Relaxed structures from a DFT study of one HCl molecule in porous organosilicate glass (SiCOH) with two methyl groups to three Si (modelled as Si27C18O45H54)

They can include metastable forms, forms that only their symmetry keeps from distorting, and reference structures, such as a clean host or a free molecule. Many lattices were held, and may come from another functional. Learned potentials proposed many of the starting structures, and made any amorphous part.

A cell of the film with one added HCl (18 C, 1 Cl, 55 H, 45 O and 27 Si atoms), relaxed in r2SCAN+rVV10:
146
Lattice="12.5733 0.129 0.0919 0.1428 13.7754 0.4231 0.101 0.4051 12.913" pbc="T T T"
Si 7.812 1.07 0.292
O 2.565 4.552 0.32
C 9.559 1.612 0.35
O 0.158 2.259 0.529
H 9.754 5.639 0.711
O 6.856 2.322 0.779
Si 1.845 5.915 0.8
O 0.497 8.844 0.793
O 0.249 5.63 1.004
Si 5.303 2.547 1.252
O 2.88 10.639 1.29
O 6.19 11.436 1.331
H 9.89 1.793 1.377
H 10.279 4.106 1.42
Si 11.537 8.772 1.388
C 10.109 5.165 1.631
O 2.246 1.201 1.677
Si 10.134 11.419 1.737
O 7.69 13.6 1.706
Si 0.756 1.762 1.938
H 5.556 4.915 1.855
O 4.828 1.195 2.036
O 11.001 10.106 2.103
Si 11.653 5.963 2.215
H 3.645 6.812 2.221
O 8.635 11.218 2.29
Si 7.288 12.149 2.303
C 5.195 4.011 2.356
H 9.315 5.243 2.38
C 2.587 6.565 2.356
O 10.828 12.701 2.413
Si 3.444 0.522 2.528
O 11.443 7.565 2.452
H 4.154 4.179 2.646
O 12.435 0.723 2.678
H 2.061 7.479 2.651
O 3.663 12.713 2.7
Si 3.025 11.217 2.789
H 8.133 2.861 2.979
O 0.816 2.998 2.98
H 2.502 5.848 3.178
H 5.785 3.862 3.263
H 5.045 9.928 3.331
O 1.53 11.307 3.434
O 12.154 5.369 3.652
Si 11.428 13.521 3.655
C 4.071 10.091 3.8
O 10.094 0.6 3.911
H 3.576 9.119 3.902
O 3.207 0.814 4.101
C 8.158 2.664 4.055
O 10.969 3.081 4.122
Si 12.391 3.845 4.129
C 6.754 12.315 4.052
H 5.815 12.859 4.16
H 7.374 1.932 4.279
H 6.653 11.34 4.536
Si 9.801 2.05 4.588
H 7.914 3.595 4.577
H 7.538 12.87 4.581
H 4.235 10.492 4.806
O 12.064 12.539 4.768
Si 0.908 11.638 4.904
H 12.521 9.568 5.446
Si 2.58 0.251 5.498
O 0.478 3.716 5.506
O 1.963 12.614 5.672
C 0.618 10.119 5.89
O 1.482 1.322 6.019
H 1.555 9.588 6.087
O 9.853 1.896 6.197
H 4.919 13.225 6.626
Si 0.866 2.659 6.693
H 0.158 10.359 6.854
H 4.373 0.955 7.034
H 9.119 12.972 7.064
C 4.105 13.778 7.108
H 10.249 4.853 7.158
H 3.005 3.675 7.321
Si 10.45 2.449 7.608
O 12.079 2.377 7.569
H 10.782 12.676 7.566
C 2.065 3.453 7.837
H 8.785 4.217 7.932
C 9.879 4.168 7.929
C 9.74 12.646 7.904
H 3.786 13.205 7.981
H 9.488 11.607 8.138
H 1.67 4.399 8.222
H 2.292 2.815 8.698
O 9.932 1.437 8.758
H 10.229 4.53 8.9
H 1.583 12.344 9.115
H 0.424 13.692 9.09
H 10.511 7.898 9.293
H 2.142 14.012 9.341
Si 9.48 13.712 9.38
C 1.333 13.31 9.568
H 5.085 1.516 9.714
O 7.895 13.811 9.729
H 12.46 3.583 9.888
H 4.392 4.272 9.923
H 4.759 13.58 10.036
C 5.102 0.556 10.241
H 3.155 5.512 10.204
C 10.255 7.779 10.35
H 9.172 7.889 10.455
C 3.957 4.936 10.676
H 10.521 6.761 10.653
O 10.268 13.117 10.673
H 11.086 3.032 10.851
C 12.069 3.508 10.907
O 10.706 10.527 10.947
H 4.735 5.636 10.993
Si 6.969 13.836 11.067
H 4.507 0.663 11.154
O 0.186 8.719 11.163
H 11.945 4.521 11.307
Si 11.131 9.011 11.38
Si 1.105 13.171 11.388
H 6.959 9.268 11.533
O 0.582 0.836 11.589
O 2.185 2.922 11.61
Si 10.9 11.994 11.617
O 7.484 1.118 11.688
Cl 7.723 5.066 11.656
O 7.026 12.351 11.736
O 12.481 12.252 11.839
Si 0.656 2.428 11.874
O 2.416 9.971 11.894
Si 3.318 3.978 12.105
O 2.452 12.609 12.109
O 4.696 11.253 12.215
Si 1.338 8.847 12.304
H 7.391 4.131 12.499
O 2.09 7.426 12.51
C 7.026 9.641 12.56
Si 3.138 11.236 12.613
H 9.799 2.941 12.694
Si 6.249 11.3 12.697
H 10.315 1.25 12.836
O 4.524 3.151 12.818
H 8.083 9.68 12.843
O 10.756 8.828 12.971
O 10.161 12.046 13.052
H 6.53 8.916 13.213

A cell of the film with one added HCl (18 C, 1 Cl, 55 H, 45 O and 27 Si atoms), relaxed in r2SCAN+rVV10:
146
Lattice="12.5733 0.129 0.0919 0.1428 13.7754 0.4231 0.101 0.4051 12.913" pbc="T T T"
O 2.706 4.642 0.228
C 9.551 1.645 0.327
Si 7.8 1.113 0.388
O 0.213 2.285 0.529
H 9.9 5.594 0.619
Si 1.945 5.976 0.718
O 0.493 8.87 0.734
O 6.878 2.308 1.006
O 0.372 5.626 0.978
H 9.948 1.833 1.329
H 10.449 4.057 1.309
Si 11.542 8.758 1.34
O 2.865 10.598 1.293
O 6.184 11.486 1.322
Si 5.31 2.5 1.381
C 10.241 5.105 1.538
O 2.245 1.13 1.687
Si 10.086 11.377 1.748
O 7.775 13.572 1.737
Si 0.768 1.725 1.933
O 4.822 1.104 2.086
H 5.424 4.849 2.114
H 3.756 6.939 2.088
O 10.975 10.067 2.079
Si 11.752 5.934 2.165
C 2.705 6.676 2.243
H 9.427 5.142 2.268
O 8.6 11.16 2.332
Si 7.29 12.146 2.326
O 11.491 7.532 2.385
O 10.786 12.663 2.406
C 5.075 3.904 2.543
H 2.165 7.588 2.522
Si 3.428 0.452 2.56
O 12.401 0.693 2.617
O 3.635 12.642 2.739
H 4.011 4.014 2.776
Si 2.987 11.154 2.805
O 0.848 2.933 3.006
H 8.082 2.887 3.1
H 2.646 5.978 3.084
H 5.008 9.873 3.354
O 1.484 11.243 3.43
H 5.613 3.732 3.479
O 12.23 5.344 3.613
Si 11.396 13.508 3.626
C 4.029 10.025 3.817
O 10.079 0.613 3.878
H 3.546 9.049 3.922
O 3.169 0.748 4.128
O 10.973 3.093 4.079
Si 12.416 3.819 4.119
C 6.735 12.316 4.068
C 8.167 2.684 4.172
H 5.823 12.904 4.172
H 7.393 1.957 4.44
H 6.586 11.342 4.541
Si 9.832 2.053 4.597
H 7.538 12.831 4.609
H 7.959 3.609 4.719
O 12.028 12.531 4.747
H 4.185 10.434 4.822
Si 0.848 11.592 4.891
H 12.413 9.54 5.41
O 0.462 3.675 5.515
O 1.911 12.546 5.673
C 0.514 10.075 5.867
Si 2.674 13.954 5.94
O 1.43 1.256 6.024
H 1.438 9.526 6.075
O 10.005 1.857 6.195
H 4.881 13.195 6.644
Si 0.896 2.629 6.7
H 12.618 10.449 6.918
H 10.35 4.849 7.074
H 8.919 13.113 7.128
C 4.034 13.676 7.145
H 4.26 0.838 7.15
H 3.11 3.554 7.221
Cl 6.552 2.506 7.531
Si 10.514 2.469 7.614
H 10.556 12.649 7.584
O 12.143 2.403 7.664
C 2.175 3.401 7.769
H 8.854 4.262 7.831
C 9.945 4.2 7.859
C 9.526 12.72 7.949
H 3.713 13.024 7.96
H 1.84 4.377 8.136
H 9.174 11.71 8.187
H 7.013 1.541 8.291
H 2.394 2.777 8.643
O 9.938 1.488 8.774
H 10.286 4.59 8.822
H 0.41 13.6 9.073
H 10.515 7.994 9.215
H 1.556 12.246 9.198
H 2.124 13.923 9.326
Si 9.405 13.805 9.426
C 1.309 13.24 9.586
O 7.815 14.047 9.792
H 4.939 1.611 9.867
H 12.554 3.747 9.914
H 4.607 4.067 9.944
H 3.445 5.393 10.125
H 4.708 13.668 10.052
C 5.005 0.617 10.32
C 10.266 7.843 10.27
H 9.181 7.928 10.381
H 10.558 6.823 10.542
C 4.19 4.79 10.652
O 10.13 13.154 10.72
H 11.171 3.254 10.894
C 12.179 3.674 10.938
O 10.69 10.581 10.927
H 5 5.456 10.965
O 0.185 8.787 11.098
Si 6.883 13.95 11.149
H 4.395 0.623 11.231
Si 11.129 9.06 11.328
H 12.123 4.682 11.364
Si 1.051 13.22 11.406
O 0.569 0.931 11.512
H 6.879 9.361 11.47
O 2.27 2.937 11.635
Si 10.82 12.036 11.638
O 6.997 12.429 11.717
O 7.366 1.206 11.8
O 2.401 10.044 11.85
Si 0.719 2.502 11.87
O 12.382 12.363 11.882
Si 3.444 3.957 12.112
Si 1.337 8.898 12.24
O 4.652 11.377 12.217
O 2.362 12.663 12.196
O 2.105 7.483 12.416
C 6.951 9.707 12.506
Si 3.098 11.29 12.627
H 9.75 2.972 12.66
Si 6.211 11.379 12.684
H 10.279 1.282 12.774
H 8.007 9.715 12.796
O 4.575 3.121 12.919
O 10.761 8.827 12.916
H 6.431 8.982 13.141
O 10.069 12.007 13.065

A cell of the film with one added HCl (18 C, 1 Cl, 55 H, 45 O and 27 Si atoms), relaxed in r2SCAN+rVV10:
146
Lattice="12.5733 0.129 0.0919 0.1428 13.7754 0.4231 0.101 0.4051 12.913" pbc="T T T"
Si 7.802 1.087 0.326
C 9.555 1.615 0.309
O 2.641 4.597 0.301
O 0.189 2.265 0.516
H 9.817 5.6 0.668
Si 1.885 5.941 0.779
O 0.478 8.854 0.77
O 6.877 2.277 0.948
O 0.298 5.612 0.988
H 9.934 1.783 1.321
Si 5.322 2.516 1.346
O 2.857 10.63 1.298
O 6.177 11.429 1.314
H 10.33 4.064 1.392
Si 11.525 8.744 1.369
C 10.157 5.124 1.595
O 2.228 1.127 1.674
Si 10.107 11.381 1.743
O 7.767 13.539 1.674
Si 0.751 1.724 1.924
H 5.521 4.873 2.031
O 4.811 1.145 2.082
O 10.966 10.063 2.1
Si 11.692 5.93 2.191
H 3.669 6.875 2.202
H 9.353 5.211 2.332
C 2.613 6.614 2.33
O 8.598 11.134 2.297
Si 7.272 12.133 2.288
O 11.465 7.53 2.422
O 10.766 12.656 2.448
C 5.145 3.949 2.482
Si 3.423 0.476 2.552
O 12.384 0.697 2.618
H 2.072 7.524 2.614
H 4.088 4.099 2.722
H 8.192 9.423 2.762
Si 3.004 11.175 2.811
O 3.66 12.664 2.751
O 0.826 2.938 2.991
H 8.085 2.864 3.072
Cl 7.774 8.234 3.101
H 2.533 5.904 3.158
H 5.005 9.839 3.334
H 5.687 3.781 3.416
O 1.508 11.278 3.453
O 12.194 5.337 3.628
Si 11.396 13.509 3.654
C 4.038 10.027 3.809
O 10.072 0.601 3.908
H 3.53 9.064 3.921
C 6.749 12.3 4.037
O 3.152 0.791 4.116
C 8.158 2.678 4.147
O 10.971 3.074 4.11
Si 12.406 3.815 4.123
H 5.837 12.886 4.152
H 7.377 1.956 4.412
H 6.601 11.321 4.501
Si 9.814 2.047 4.609
H 7.559 12.808 4.575
H 7.946 3.616 4.671
H 4.22 10.429 4.812
O 12.052 12.549 4.773
Si 0.879 11.619 4.918
Si 2.553 0.219 5.519
O 0.479 3.685 5.507
H 12.455 9.564 5.452
O 1.94 12.579 5.699
C 0.555 10.107 5.902
O 1.456 1.284 6.056
H 1.482 9.564 6.112
O 9.938 1.867 6.212
H 4.903 13.197 6.611
Si 0.884 2.651 6.709
H 4.368 0.921 7.033
H 12.66 10.485 6.952
H 10.253 4.843 7.105
H 9.05 13.027 7.098
C 4.096 13.745 7.109
H 3.059 3.632 7.269
O 12.113 2.414 7.636
Si 10.483 2.458 7.628
H 10.704 12.679 7.593
C 2.125 3.444 7.809
H 8.79 4.216 7.887
C 9.884 4.177 7.894
C 9.664 12.683 7.935
H 3.792 13.166 7.983
H 1.761 4.407 8.183
H 9.378 11.652 8.172
H 2.353 2.816 8.677
O 9.946 1.463 8.785
H 10.229 4.573 8.853
H 0.424 13.597 9.058
H 10.495 7.976 9.246
H 1.586 12.255 9.166
H 2.135 13.936 9.315
Si 9.44 13.759 9.41
C 1.327 13.241 9.566
H 5.021 1.558 9.693
O 7.861 13.919 9.759
H 12.516 3.677 9.888
H 4.524 4.189 9.966
H 4.722 13.616 10.033
C 5.048 0.607 10.234
H 3.339 5.485 10.207
C 10.254 7.818 10.302
H 9.171 7.908 10.423
H 10.544 6.797 10.566
C 4.104 4.88 10.703
O 10.203 13.134 10.703
H 11.143 3.219 10.901
C 12.156 3.631 10.919
O 10.71 10.553 10.949
H 4.904 5.553 11.029
H 4.442 0.718 11.14
O 0.181 8.733 11.14
Si 6.915 13.912 11.085
H 12.116 4.65 11.322
Si 11.128 9.03 11.358
H 6.897 9.357 11.415
Si 1.08 13.198 11.388
O 0.586 0.903 11.506
O 2.251 2.937 11.632
Si 10.864 12.017 11.633
O 7.391 1.188 11.733
O 6.982 12.415 11.726
Si 0.705 2.478 11.86
O 2.389 10.01 11.882
O 12.431 12.322 11.877
Si 3.399 3.971 12.137
O 4.657 11.304 12.21
O 2.404 12.645 12.156
Si 1.33 8.866 12.284
O 2.096 7.453 12.484
C 6.99 9.685 12.456
Si 3.104 11.266 12.626
H 9.768 2.952 12.662
H 8.055 9.71 12.713
Si 6.217 11.337 12.664
H 10.29 1.26 12.752
O 4.565 3.137 12.896
O 10.747 8.813 12.946
H 6.512 8.937 13.096
O 10.116 12.023 13.066

A cell of the film with one added HCl (18 C, 1 Cl, 55 H, 45 O and 27 Si atoms), relaxed in r2SCAN+rVV10:
146
Lattice="12.5733 0.129 0.0919 0.1428 13.7754 0.4231 0.101 0.4051 12.913" pbc="T T T"
Si 7.793 1.102 0.319
C 9.549 1.622 0.298
O 2.649 4.614 0.264
O 0.182 2.288 0.517
H 9.831 5.571 0.642
Si 1.893 5.946 0.759
O 0.452 8.865 0.76
O 6.871 2.305 0.926
O 0.308 5.618 0.971
H 9.928 1.794 1.31
Si 5.307 2.51 1.312
H 10.378 4.038 1.341
O 2.861 10.587 1.308
O 6.153 11.467 1.327
Si 11.502 8.743 1.368
C 10.18 5.089 1.562
O 2.224 1.142 1.658
O 7.746 13.569 1.677
Si 10.079 11.375 1.761
Si 0.746 1.732 1.919
O 4.808 1.118 2.017
H 5.435 4.859 2.054
O 10.937 10.049 2.106
Si 11.698 5.916 2.172
H 3.679 6.879 2.176
H 9.373 5.138 2.3
C 2.625 6.618 2.31
O 8.579 11.17 2.309
Si 7.269 12.156 2.3
O 11.443 7.514 2.402
O 10.785 12.639 2.45
Si 3.42 0.473 2.52
C 5.093 3.912 2.482
O 12.385 0.698 2.605
H 2.086 7.526 2.6
H 4.032 4.019 2.732
O 3.62 12.659 2.726
Si 2.999 11.159 2.815
O 0.826 2.936 2.997
H 8.076 2.833 3.071
H 2.549 5.904 3.136
H 5.04 9.9 3.344
H 5.645 3.735 3.409
O 1.504 11.229 3.462
O 12.194 5.334 3.614
Si 11.407 13.503 3.651
C 4.065 10.046 3.818
O 10.083 0.594 3.91
H 3.589 9.066 3.928
C 6.732 12.357 4.045
O 3.184 0.799 4.087
C 8.155 2.657 4.148
O 10.966 3.076 4.107
Si 12.402 3.814 4.125
H 5.821 12.947 4.146
H 7.38 1.933 4.422
H 6.583 11.39 4.533
Si 9.817 2.039 4.609
H 7.539 12.877 4.574
H 7.94 3.598 4.665
H 4.227 10.454 4.821
O 12.075 12.556 4.775
Si 0.893 11.614 4.925
Si 2.567 0.231 5.486
O 0.468 3.692 5.512
H 12.448 9.583 5.523
O 1.981 12.578 5.663
O 1.441 1.28 5.994
C 0.561 10.131 5.95
O 9.941 1.868 6.214
H 1.479 9.577 6.17
H 4.918 13.25 6.614
Si 0.89 2.636 6.692
H 4.345 0.967 7.032
H 12.675 10.537 6.997
H 10.309 4.835 7.093
H 9.073 13.012 7.108
C 4.094 13.786 7.098
H 3.077 3.597 7.23
O 12.129 2.386 7.629
Si 10.501 2.454 7.626
H 10.727 12.676 7.613
C 2.16 3.382 7.788
H 8.839 4.247 7.896
C 9.932 4.184 7.89
C 9.685 12.677 7.95
H 3.783 13.2 7.965
H 1.812 4.321 8.228
H 9.404 11.647 8.193
H 2.415 2.706 8.613
Cl 0.904 6.935 8.663
O 9.951 1.467 8.786
H 10.301 4.581 8.84
H 0.456 13.589 9.079
H 10.455 8.009 9.229
H 1.612 12.244 9.21
Si 9.451 13.761 9.418
H 2.167 13.924 9.351
C 1.353 13.235 9.6
H 5.026 1.556 9.677
H 0.661 7.684 9.702
O 7.87 13.91 9.764
H 12.537 3.731 9.899
H 4.505 4.177 9.924
H 4.733 13.613 10.008
H 3.305 5.462 10.148
C 5.05 0.603 10.216
C 10.231 7.836 10.285
H 9.15 7.923 10.427
H 10.528 6.811 10.526
C 4.08 4.874 10.651
O 10.214 13.146 10.718
H 11.147 3.178 10.842
C 12.14 3.63 10.913
H 4.873 5.56 10.965
O 10.718 10.564 10.95
H 4.435 0.71 11.117
O 0.172 8.717 11.13
Si 6.915 13.912 11.083
H 12.044 4.633 11.345
Si 11.101 9.037 11.354
Si 1.082 13.204 11.418
O 0.57 0.907 11.527
H 6.925 9.348 11.484
O 2.238 2.938 11.623
O 7.383 1.195 11.726
Si 10.867 12.027 11.65
O 6.974 12.417 11.731
Si 0.692 2.487 11.859
O 2.362 10.037 11.873
O 12.437 12.318 11.895
Si 3.393 3.977 12.1
O 4.65 11.3 12.217
O 2.4 12.66 12.208
Si 1.323 8.883 12.291
O 2.095 7.475 12.474
C 6.992 9.701 12.518
H 9.77 2.953 12.643
Si 3.1 11.27 12.641
H 10.279 1.259 12.749
Si 6.208 11.355 12.687
H 8.049 9.741 12.802
O 4.564 3.15 12.858
O 10.734 8.806 12.936
O 10.112 12.011 13.076
H 6.498 8.964 13.16

A cell of the film with one added HCl (18 C, 1 Cl, 55 H, 45 O and 27 Si atoms), relaxed in r2SCAN+rVV10:
146
Lattice="12.5733 0.129 0.0919 0.1428 13.7754 0.4231 0.101 0.4051 12.913" pbc="T T T"
Si 7.787 1.043 0.335
O 2.626 4.575 0.324
C 9.54 1.574 0.364
O 0.159 2.263 0.55
H 9.798 5.59 0.688
Si 1.873 5.923 0.793
O 0.487 8.822 0.8
O 6.85 2.256 0.897
O 0.287 5.604 1.014
Si 5.309 2.526 1.313
O 2.84 10.668 1.313
H 9.889 1.755 1.385
H 10.339 4.051 1.385
Si 11.527 8.745 1.393
O 6.173 11.374 1.362
C 10.149 5.105 1.605
O 2.216 1.151 1.701
H 5.479 4.921 1.729
O 7.698 13.523 1.701
Si 10.109 11.375 1.777
Si 0.734 1.733 1.958
O 10.996 10.07 2.127
O 4.791 1.226 2.155
Si 11.674 5.925 2.21
H 3.662 6.878 2.197
C 5.211 4.053 2.343
H 9.347 5.166 2.347
C 2.611 6.603 2.339
O 8.613 11.141 2.324
Si 7.277 12.091 2.325
O 11.435 7.523 2.439
O 10.781 12.658 2.469
Si 3.412 0.512 2.587
H 2.065 7.508 2.63
O 12.383 0.706 2.673
H 4.194 4.203 2.715
Si 3.004 11.223 2.82
O 3.678 12.705 2.752
H 8.116 2.864 3.024
O 0.809 2.956 3.015
H 6.327 6.332 3.126
Cl 7.051 7.39 3.144
H 5.894 3.986 3.195
H 2.545 5.891 3.167
H 4.993 9.881 3.346
O 1.511 11.349 3.466
O 12.166 5.343 3.654
Si 11.389 13.508 3.685
C 4.025 10.065 3.818
O 10.06 0.6 3.936
H 3.512 9.102 3.916
C 8.15 2.69 4.104
C 6.747 12.278 4.073
O 3.117 0.794 4.15
O 10.961 3.072 4.156
Si 12.39 3.824 4.153
H 5.817 12.839 4.177
H 7.351 1.983 4.353
Si 9.787 2.048 4.622
H 7.941 3.638 4.611
H 6.628 11.306 4.561
H 7.541 12.822 4.599
H 4.202 10.454 4.827
O 12.037 12.549 4.811
Si 0.874 11.634 4.939
H 12.49 9.548 5.406
O 0.474 3.705 5.533
Si 2.527 0.229 5.56
O 1.917 12.586 5.754
C 0.576 10.087 5.878
O 1.433 1.298 6.094
H 1.512 9.556 6.074
O 9.852 1.883 6.231
H 4.884 13.221 6.644
Si 0.844 2.662 6.738
H 12.674 10.428 6.933
H 4.343 0.941 7.071
H 9.121 12.969 7.117
C 4.075 13.764 7.145
H 10.181 4.849 7.16
H 2.999 3.652 7.348
O 12.051 2.42 7.625
Si 10.422 2.456 7.644
H 10.782 12.681 7.631
C 2.057 3.453 7.87
H 8.728 4.206 7.946
C 9.822 4.17 7.942
C 9.738 12.649 7.962
H 3.776 13.182 8.019
H 1.679 4.41 8.243
H 9.488 11.609 8.198
H 2.275 2.821 8.737
O 9.908 1.449 8.799
H 10.175 4.551 8.904
H 1.52 12.325 9.134
H 0.376 13.686 9.115
H 10.502 7.946 9.278
H 2.1 13.988 9.342
Si 9.463 13.72 9.431
C 1.286 13.296 9.584
H 5.05 1.476 9.705
O 7.877 13.814 9.774
H 12.458 3.623 9.918
H 4.47 4.181 9.964
H 4.737 13.537 10.067
H 3.302 5.489 10.228
C 5.072 0.53 10.257
C 10.252 7.805 10.334
H 9.168 7.901 10.445
H 10.536 6.787 10.616
C 4.062 4.869 10.712
O 10.25 13.14 10.733
H 11.092 3.047 10.878
C 12.07 3.532 10.937
H 4.872 5.529 11.04
O 10.701 10.547 10.965
Si 6.939 13.834 11.106
H 4.47 0.656 11.163
O 0.177 8.732 11.163
H 11.943 4.539 11.352
Si 11.123 9.028 11.381
Si 1.084 13.179 11.408
H 6.932 9.293 11.479
O 0.583 0.856 11.593
O 2.189 2.941 11.632
O 7.43 1.128 11.727
Si 10.883 12.004 11.662
O 7.006 12.351 11.777
Si 0.66 2.443 11.895
O 2.398 9.983 11.914
O 12.461 12.272 11.895
Si 3.354 3.952 12.139
O 2.438 12.621 12.116
O 4.673 11.254 12.242
Si 1.328 8.847 12.306
O 2.086 7.426 12.492
C 6.998 9.623 12.521
Si 3.115 11.249 12.636
H 9.765 2.906 12.71
Si 6.229 11.28 12.715
H 10.291 1.218 12.834
H 8.055 9.649 12.808
O 4.515 3.092 12.881
O 10.746 8.821 12.97
O 10.139 12.018 13.094
H 6.501 8.879 13.151

A cell of the film with one added HCl (18 C, 1 Cl, 55 H, 45 O and 27 Si atoms), relaxed in r2SCAN+rVV10:
146
Lattice="12.5733 0.129 0.0919 0.1428 13.7754 0.4231 0.101 0.4051 12.913" pbc="T T T"
Si 7.813 1.094 0.323
C 9.566 1.624 0.308
O 2.66 4.604 0.283
O 0.191 2.281 0.517
H 9.833 5.591 0.612
Si 1.897 5.946 0.753
O 0.495 8.845 0.756
O 6.88 2.3 0.913
O 0.311 5.617 0.958
H 9.938 1.805 1.32
Si 5.319 2.497 1.297
H 10.363 4.055 1.321
Si 11.534 8.754 1.341
O 2.866 10.614 1.312
O 6.188 11.46 1.342
C 10.173 5.11 1.535
O 2.24 1.151 1.665
Si 10.113 11.386 1.741
O 7.761 13.574 1.695
Si 0.76 1.74 1.922
O 4.82 1.125 2.033
H 5.493 4.846 2.029
O 10.985 10.068 2.079
Si 11.694 5.931 2.15
H 3.68 6.86 2.194
H 9.365 5.172 2.27
C 2.621 6.609 2.313
O 8.622 11.178 2.313
Si 7.303 12.151 2.313
O 11.446 7.527 2.38
O 10.817 12.659 2.418
Si 3.43 0.481 2.535
C 5.129 3.911 2.468
O 12.409 0.709 2.63
H 2.092 7.523 2.602
H 4.071 4.03 2.726
O 3.638 12.667 2.748
Si 3.007 11.17 2.822
O 0.837 2.957 2.986
H 8.081 2.86 3.068
H 2.523 5.895 3.137
H 5.037 9.892 3.35
H 5.702 3.693 3.375
O 1.513 11.255 3.47
O 12.181 5.346 3.595
Si 11.413 13.511 3.639
C 4.063 10.044 3.822
O 10.08 0.602 3.882
H 3.583 9.066 3.932
O 3.189 0.819 4.098
C 8.156 2.667 4.143
O 10.967 3.08 4.081
Si 12.398 3.829 4.104
C 6.762 12.341 4.058
H 5.837 12.911 4.156
H 5.005 5.453 4.274
H 7.383 1.935 4.404
H 6.632 11.37 4.543
Si 9.821 2.044 4.59
H 7.557 12.877 4.59
H 7.937 3.599 4.676
H 4.229 10.448 4.827
O 12.059 12.556 4.769
Si 0.889 11.639 4.928
Cl 5.17 6.111 5.364
Si 2.573 0.256 5.501
O 0.458 3.714 5.492
H 12.473 9.595 5.527
O 1.953 12.621 5.675
O 1.482 1.331 6.029
C 0.577 10.151 5.954
O 9.96 1.864 6.192
H 1.508 9.615 6.165
H 4.914 13.224 6.61
Si 0.89 2.686 6.691
H 4.378 0.951 7.029
H 12.692 10.551 7.003
H 10.28 4.85 7.082
H 9.095 13.002 7.11
C 4.105 13.777 7.1
H 3.047 3.719 7.234
O 12.127 2.423 7.621
Si 10.497 2.464 7.608
H 10.759 12.694 7.601
C 2.123 3.503 7.781
H 8.801 4.227 7.833
C 9.894 4.184 7.862
C 9.72 12.678 7.947
H 3.79 13.2 7.972
H 1.736 4.455 8.159
H 9.457 11.644 8.194
H 2.372 2.878 8.645
O 9.955 1.478 8.77
H 10.221 4.578 8.829
H 0.445 13.614 9.087
H 10.544 7.996 9.206
H 1.609 12.273 9.178
H 2.156 13.953 9.347
Si 9.48 13.763 9.414
C 1.349 13.254 9.59
H 5.053 1.529 9.683
O 7.899 13.89 9.769
H 12.523 3.682 9.89
H 4.504 4.191 9.928
H 4.762 13.585 10.017
C 5.079 0.577 10.223
H 3.325 5.49 10.177
C 10.288 7.843 10.258
H 9.203 7.938 10.361
H 10.57 6.822 10.53
C 4.092 4.883 10.668
O 10.264 13.17 10.71
H 11.143 3.129 10.843
C 12.13 3.593 10.907
O 10.731 10.577 10.923
H 4.895 5.554 10.988
H 4.465 0.684 11.124
O 0.206 8.757 11.116
Si 6.946 13.89 11.088
H 12.022 4.599 11.329
Si 11.151 9.053 11.326
Si 1.103 13.193 11.412
O 0.598 0.891 11.54
H 6.945 9.328 11.509
O 2.236 2.95 11.614
Si 10.891 12.029 11.637
O 7.411 1.177 11.73
O 7.01 12.399 11.743
Si 0.698 2.474 11.86
O 2.415 10.016 11.881
O 12.463 12.306 11.899
Si 3.394 3.977 12.106
O 4.683 11.297 12.238
O 2.434 12.646 12.175
Si 1.348 8.874 12.268
O 2.113 7.457 12.46
C 7.018 9.685 12.541
H 9.784 2.952 12.646
Si 3.128 11.263 12.642
Si 6.241 11.342 12.704
H 10.301 1.26 12.768
H 8.077 9.723 12.817
O 4.563 3.136 12.855
O 10.764 8.83 12.91
O 10.124 12.022 13.057
H 6.526 8.953 13.189
